Relaxed structures from a DFT study of an adlayer of CH3O on Al-terminated Al3Ta(110)

They can include metastable forms and reference structures, such as a clean host or a free molecule. Learned potentials proposed many of the starting structures, and made any amorphous part.

A slab (Al66C18H54O18Ta18), relaxed in rev-vdW-DF2 with the first 48 atoms held:
174
Lattice="10.8783 0 0 -2.7196 12.8247 0 0 0 25" pbc="T T F"
Al 1.36 2.138 6
Al 4.079 2.138 6
Al 6.799 2.138 6
Al 9.518 2.138 6
Al -1.36 6.412 6
Al 1.36 6.412 6
Al 4.079 6.412 6
Al 6.799 6.412 6
Al -1.36 10.687 6
Al 1.36 10.687 6
Al 4.079 10.687 6
Al 6.799 10.687 6
Al 0 0 7.36
Ta 2.72 0 7.36
Al 5.439 0 7.36
Ta 8.159 0 7.36
Ta 0 4.275 7.36
Al 2.72 4.275 7.36
Ta 5.439 4.275 7.36
Al 8.159 4.275 7.36
Al 0 8.55 7.36
Ta 2.72 8.55 7.36
Al 5.439 8.55 7.36
Ta 8.159 8.55 7.36
Al 1.36 2.138 8.72
Al 4.079 2.138 8.72
Al 6.799 2.138 8.72
Al 9.518 2.138 8.72
Al -1.36 6.412 8.72
Al 1.36 6.412 8.72
Al 4.079 6.412 8.72
Al 6.799 6.412 8.72
Al -1.36 10.687 8.72
Al 1.36 10.687 8.72
Al 4.079 10.687 8.72
Al 6.799 10.687 8.72
Ta 0 0 10.079
Al 2.72 0 10.079
Ta 5.439 0 10.079
Al 8.159 0 10.079
Al 0 4.275 10.079
Ta 2.72 4.275 10.079
Al 5.439 4.275 10.079
Ta 8.159 4.275 10.079
Ta 0 8.55 10.079
Al 2.72 8.55 10.079
Ta 5.439 8.55 10.079
Al 8.159 8.55 10.079
Al 1.379 2.135 11.417
Al 6.796 2.127 11.426
Al -1.34 6.414 11.399
Al 4.102 6.402 11.393
Al 1.376 10.694 11.395
Al 4.094 10.666 11.446
Al 4.095 2.135 11.542
Al 9.515 2.107 11.544
Al 1.36 6.388 11.517
Al 6.82 6.403 11.528
Al -1.351 10.677 11.543
Al 6.828 10.679 11.5
Ta 2.768 0.008 12.749
Ta 2.731 8.511 12.676
Al 2.767 4.24 12.833
Ta 0.057 4.253 12.751
Ta 5.506 4.289 12.779
Al 8.213 4.282 12.827
Al 0.009 8.509 12.818
Al 5.47 8.48 12.809
Ta 8.212 8.538 12.764
Al -2.709 12.789 12.862
Al 2.743 12.769 12.909
Ta 5.418 12.762 12.861
Al 1.31 10.598 14.044
Al 1.454 2.093 14.092
Al 6.949 2.193 14.089
Al -1.243 6.37 14.062
Al 4.206 6.396 14.067
Al 3.923 10.343 14.211
Al 6.709 10.627 14.359
O 2.478 7.06 14.627
O 7.948 7.03 14.738
O -0.318 11.362 14.695
O -0.234 2.724 14.755
O 5.211 2.805 14.753
Al 4.021 1.321 14.896
Al 1.315 5.573 14.862
Al 6.716 5.608 14.931
Al -1.464 9.855 14.88
Al 9.522 1.172 15.078
O 5.831 12.397 15.154
O 5.265 9.855 15.477
O 2.418 10.725 15.524
O 2.498 2.187 15.637
O 8.03 2.226 15.617
O -0.196 6.45 15.605
H 9.579 4.214 15.726
O 5.197 6.563 15.672
H 1.353 8.448 15.677
H 6.932 8.53 15.669
O 7.987 10.743 15.717
H 4.051 4.203 15.774
C 2.287 7.889 15.796
H 3.135 8.562 15.844
H -1.352 12.761 15.825
C -0.453 3.55 15.925
C 7.718 7.829 15.926
C -0.49 12.096 15.933
H 6.83 0.435 15.973
C 4.923 3.569 15.959
H 4.191 11.551 16.084
C 4.801 12.435 16.137
H 0.463 4.092 16.16
H 5.806 4.142 16.24
H 8.643 8.325 16.223
H 0.43 12.63 16.168
O 4.799 0.784 16.43
O 2.164 5.101 16.387
O -0.548 9.303 16.362
O 7.515 5.108 16.48
O 10.342 0.851 16.645
H 2.227 7.265 16.692
H -0.667 11.394 16.745
H 4.711 2.883 16.781
H 10.203 2.917 16.784
H 7.402 7.192 16.751
C 5.141 9.564 16.872
C 2.209 10.672 16.931
C 2.214 2.16 17.035
C 7.748 2.379 17.018
C -0.493 6.415 17
C 4.88 6.489 17.064
H 4.236 8.985 17.064
C 7.778 10.882 17.12
H 5.259 12.492 17.136
H 1.25 2.617 17.239
H 6.719 2.701 17.166
H -1.453 6.88 17.203
H 5.991 8.968 17.212
H 1.263 11.137 17.202
H 3.917 6.953 17.267
H 2.187 9.633 17.294
H 6.84 11.402 17.303
H 2.184 1.127 17.406
H 8.424 3.116 17.445
H -0.542 5.38 17.362
H 4.831 5.449 17.405
H 5.096 10.467 17.493
H 3.011 11.199 17.46
H 7.889 1.44 17.554
H 2.987 2.702 17.586
H 0.285 6.942 17.557
H 7.753 9.895 17.605
H -2.301 11.472 17.575
H 5.643 7.008 17.656
C 4.86 0.782 17.817
C 2.129 5.103 17.778
C -0.543 9.313 17.755
C 7.502 5.185 17.87
C 10.327 0.941 18.026
H 0.377 8.841 18.148
H 5.806 0.329 18.171
H 1.263 4.551 18.196
H 3.037 4.628 18.196
H 2.087 6.124 18.216
H -1.397 8.761 18.198
H -0.573 10.333 18.197
H 4.033 0.207 18.285
H 4.824 1.8 18.266
H 6.671 4.609 18.329
H 8.44 4.788 18.301
H 7.416 6.222 18.261
H 10.244 1.987 18.404
H 9.492 0.38 18.5
H 0.382 0.534 18.466

A slab (Al66C18H54O18Ta18), relaxed in rev-vdW-DF2 with the first 48 atoms held:
174
Lattice="10.8783 0 0 -2.7196 12.8247 0 0 0 25" pbc="T T F"
Al 1.36 2.138 6
Al 4.079 2.138 6
Al 6.799 2.138 6
Al 9.518 2.138 6
Al -1.36 6.412 6
Al 1.36 6.412 6
Al 4.079 6.412 6
Al 6.799 6.412 6
Al -1.36 10.687 6
Al 1.36 10.687 6
Al 4.079 10.687 6
Al 6.799 10.687 6
Al 0 0 7.36
Ta 2.72 0 7.36
Al 5.439 0 7.36
Ta 8.159 0 7.36
Ta 0 4.275 7.36
Al 2.72 4.275 7.36
Ta 5.439 4.275 7.36
Al 8.159 4.275 7.36
Al 0 8.55 7.36
Ta 2.72 8.55 7.36
Al 5.439 8.55 7.36
Ta 8.159 8.55 7.36
Al 1.36 2.138 8.72
Al 4.079 2.138 8.72
Al 6.799 2.138 8.72
Al 9.518 2.138 8.72
Al -1.36 6.412 8.72
Al 1.36 6.412 8.72
Al 4.079 6.412 8.72
Al 6.799 6.412 8.72
Al -1.36 10.687 8.72
Al 1.36 10.687 8.72
Al 4.079 10.687 8.72
Al 6.799 10.687 8.72
Ta 0 0 10.079
Al 2.72 0 10.079
Ta 5.439 0 10.079
Al 8.159 0 10.079
Al 0 4.275 10.079
Ta 2.72 4.275 10.079
Al 5.439 4.275 10.079
Ta 8.159 4.275 10.079
Ta 0 8.55 10.079
Al 2.72 8.55 10.079
Ta 5.439 8.55 10.079
Al 8.159 8.55 10.079
Al 1.369 2.143 11.39
Al 4.095 2.131 11.397
Al -1.35 6.398 11.416
Al 4.086 6.405 11.42
Al 1.391 10.674 11.396
Al 6.811 10.686 11.425
Al 6.816 2.115 11.533
Al 9.525 2.104 11.549
Al 1.368 6.404 11.521
Al 6.799 6.38 11.523
Al -1.351 10.668 11.523
Al 4.108 10.678 11.561
Ta 0.022 4.272 12.749
Ta 0.03 12.795 12.69
Al 2.724 4.242 12.837
Ta 5.421 4.248 12.756
Al 0.057 8.499 12.833
Ta 2.795 8.525 12.763
Al 5.502 8.483 12.832
Ta 8.223 8.531 12.762
Al 2.729 12.759 12.834
Ta 5.461 12.816 12.842
Al 8.169 12.758 12.837
Al 8.163 4.134 12.873
Al 3.88 1.99 14.03
Al 1.279 2.058 14.035
Al -1.268 6.34 14.086
Al 4.185 6.344 14.092
Al 1.564 10.616 14.074
Al 6.984 10.602 14.116
O -0.337 2.789 14.736
O 2.465 7.01 14.729
O 7.909 7.024 14.724
O -0.121 11.337 14.661
O 5.408 2.774 14.756
Al 1.286 5.532 14.901
Al 6.756 5.516 14.904
Al 4.081 9.738 14.942
Al -1.323 9.868 14.884
O 5.32 11.164 14.855
Al 6.584 1.279 14.974
Al 9.435 1.261 14.959
O 2.541 2.274 15.407
O -0.244 6.405 15.647
O 2.595 10.678 15.646
O 5.21 6.337 15.654
O 8.06 10.711 15.673
H -1.104 12.792 15.742
H 4.214 4.101 15.822
H 1.355 8.442 15.753
H 6.832 8.472 15.752
C -0.201 12.181 15.84
O 7.988 2.001 15.948
H 9.495 4.163 15.88
C 2.193 7.766 15.944
C 7.673 7.796 15.931
H 0.712 12.786 15.876
C 5.054 3.426 16.009
C -0.505 3.517 15.979
H 0.411 4.061 16.206
H 3.099 8.285 16.249
H 8.589 8.328 16.192
C 5.248 11.805 16.154
H 4.289 12.323 16.237
H 6.101 12.469 16.291
O 5.499 0.726 16.356
O 10.466 0.725 16.37
H 5.943 3.947 16.367
O 2.125 4.996 16.42
O 7.586 5.001 16.434
O -0.495 9.33 16.39
O 4.826 9.118 16.48
H 4.774 2.666 16.729
H -0.288 11.553 16.733
C 2.384 2.181 16.822
H 10.224 2.808 16.791
H 1.931 7.081 16.75
H 7.421 7.128 16.756
H 5.287 11.046 16.925
C 4.878 6.303 17.041
C -0.552 6.395 17.039
C 2.331 10.65 17.047
H 1.364 2.441 17.096
C 7.894 10.642 17.091
H 2.591 1.165 17.181
H 3.917 6.777 17.215
H 9.379 6.893 17.229
H 3.062 2.863 17.332
H 1.422 11.198 17.277
C 7.905 2.076 17.374
H 4.811 5.268 17.399
H -0.627 5.367 17.413
H 2.21 9.619 17.401
H 7.75 9.604 17.422
H 7.036 11.215 17.419
H 5.645 6.82 17.622
H 0.231 6.908 17.601
H -2.1 11.049 17.585
H 3.162 11.103 17.592
C 5.308 0.71 17.739
H 6.979 2.569 17.666
C 10.612 0.724 17.756
H 7.929 1.071 17.818
H 8.739 2.654 17.78
C 2.06 4.997 17.811
C 7.561 5.065 17.826
C -0.419 9.314 17.779
C 4.856 9.129 17.872
H 0.686 0.244 18.048
H 4.348 0.228 17.999
H 0.488 8.781 18.12
H -0.246 1.742 18.205
H 5.272 1.722 18.197
H 1.201 4.416 18.208
H 7.535 6.101 18.227
H 5.796 8.681 18.248
H -0.361 10.328 18.23
H 6.1 0.158 18.284
H 9.802 0.18 18.282
H 6.689 4.543 18.271
H 2.972 4.552 18.252
H 8.465 4.599 18.258
H 1.982 6.015 18.252
H 4.019 8.56 18.328
H -1.283 8.809 18.257
H 4.806 10.146 18.318

A slab (Al66C19H57O19Ta18), relaxed in rev-vdW-DF2 with the first 48 atoms held:
179
Lattice="10.8783 0 0 -2.7196 12.8247 0 0 0 25" pbc="T T F"
Al 1.36 2.138 6
Al 4.079 2.138 6
Al 6.799 2.138 6
Al 9.518 2.138 6
Al -1.36 6.412 6
Al 1.36 6.412 6
Al 4.079 6.412 6
Al 6.799 6.412 6
Al -1.36 10.687 6
Al 1.36 10.687 6
Al 4.079 10.687 6
Al 6.799 10.687 6
Al 0 0 7.36
Ta 2.72 0 7.36
Al 5.439 0 7.36
Ta 8.159 0 7.36
Ta 0 4.275 7.36
Al 2.72 4.275 7.36
Ta 5.439 4.275 7.36
Al 8.159 4.275 7.36
Al 0 8.55 7.36
Ta 2.72 8.55 7.36
Al 5.439 8.55 7.36
Ta 8.159 8.55 7.36
Al 1.36 2.138 8.72
Al 4.079 2.138 8.72
Al 6.799 2.138 8.72
Al 9.518 2.138 8.72
Al -1.36 6.412 8.72
Al 1.36 6.412 8.72
Al 4.079 6.412 8.72
Al 6.799 6.412 8.72
Al -1.36 10.687 8.72
Al 1.36 10.687 8.72
Al 4.079 10.687 8.72
Al 6.799 10.687 8.72
Ta 0 0 10.079
Al 2.72 0 10.079
Ta 5.439 0 10.079
Al 8.159 0 10.079
Al 0 4.275 10.079
Ta 2.72 4.275 10.079
Al 5.439 4.275 10.079
Ta 8.159 4.275 10.079
Ta 0 8.55 10.079
Al 2.72 8.55 10.079
Ta 5.439 8.55 10.079
Al 8.159 8.55 10.079
Al 4.099 2.12 11.428
Al 4.08 6.409 11.417
Al -1.338 6.472 11.395
Al 1.401 10.667 11.408
Al 1.378 2.119 11.458
Al 6.818 2.094 11.51
Al 1.374 6.429 11.476
Al 6.785 6.42 11.487
Al -1.35 10.668 11.499
Al 6.802 10.694 11.479
Al 4.121 10.69 11.62
Al 9.533 2.108 11.653
Ta 0.048 4.378 12.646
Ta 5.345 4.286 12.651
Al 8.251 4.445 12.715
Ta 8.208 8.587 12.737
Ta 0.049 12.739 12.688
Al 2.723 4.262 12.821
Al 0.05 8.457 12.84
Ta 2.79 8.504 12.754
Al 5.497 8.435 12.881
Al -2.689 12.77 12.898
Al 2.73 12.798 12.94
Ta 5.474 12.787 12.933
Al 3.811 2.047 14.094
Al 0.842 2.304 14.149
Al 4.094 6.298 14.141
Al -1.327 6.374 14.142
Al 1.584 10.556 14.089
H 7.281 2.161 14.226
O 6.962 4.205 14.263
Al 6.925 10.563 14.267
H 8.732 3.15 14.534
O -0.14 11.152 14.67
C 7.662 3.036 14.771
O 2.336 6.723 14.785
Al -1.375 9.722 14.945
Al 1.126 5.239 15
O 7.816 6.769 15.069
Al 3.959 9.421 15.14
O 2.334 2.175 15.303
O 5.341 10.638 15.279
O 5.131 2.077 15.383
O 10.376 2.171 15.432
Al 6.694 5.461 15.511
Al 6.25 0.597 15.641
Al 9.389 0.653 15.626
H -1.119 12.702 15.582
O -0.428 6.052 15.745
H 1.156 8.206 15.651
O 2.529 10.523 15.726
H 7.517 3.001 15.84
O 5.015 5.982 15.802
H 6.742 8.395 15.824
O 8.085 10.601 15.822
C -0.261 12.06 15.787
C 1.951 7.516 15.939
H 0.67 12.628 15.866
C 7.538 7.712 16.137
H 4.113 3.677 16.198
H 2.824 8.018 16.342
H 9.367 3.676 16.444
H 8.462 8.235 16.373
O -0.578 9.102 16.435
C 4.907 2.974 16.479
C -0.599 3.077 16.533
H 0.276 3.724 16.535
O 1.952 4.767 16.549
O 7.799 1.139 16.569
C 5.311 11.121 16.631
C 2.234 1.857 16.705
H 5.835 3.51 16.706
H 1.589 6.861 16.731
O 4.471 8.672 16.731
H -0.441 11.506 16.716
H 6.026 11.922 16.784
H 1.291 1.333 16.889
H 4.311 11.494 16.88
H 3.068 1.217 17.005
O 7.353 4.846 17
H 7.209 7.182 17.049
O 5.334 0.169 17.097
O 10.331 0.304 17.126
C -0.766 6.12 17.13
C 2.091 10.389 17.082
C 4.618 5.978 17.192
H 1.186 10.962 17.245
H 2.269 2.77 17.291
H 3.635 6.422 17.281
H 9.204 6.695 17.279
H 1.9 9.343 17.313
H 5.584 10.323 17.31
C 8.051 10.495 17.254
H 4.606 2.425 17.376
H 10.273 2.522 17.476
H -0.933 5.12 17.54
H 4.581 4.953 17.571
H 7.891 9.458 17.574
H 0.041 6.59 17.695
H -1.888 10.856 17.671
H 7.271 11.094 17.687
H 5.341 6.544 17.782
C -0.444 9.017 17.819
H 2.857 10.758 17.762
C 1.88 4.81 17.939
C 7.739 1.425 17.976
H 0.436 8.412 18.099
C 4.357 8.706 18.119
H 6.826 1.986 18.205
H 8.6 2.031 18.273
H 0.984 4.3 18.349
H -1.314 8.543 18.312
H -0.303 10.001 18.31
C 4.998 0.176 18.439
H 2.758 4.313 18.398
C 7.339 4.899 18.391
H 1.869 5.844 18.35
C 10.598 0.331 18.484
H 3.487 8.123 18.496
H 4.245 9.723 18.539
H 7.74 0.492 18.562
H 5.26 8.279 18.601
H 1.262 12.585 18.603
H -1.978 12.781 18.7
H 6.452 4.391 18.821
H 8.235 4.397 18.802
H 7.343 5.938 18.782
H 4.991 1.196 18.88
H 10.551 1.355 18.918
H 2.971 12.397 19.066
H 7.178 12.535 19.087
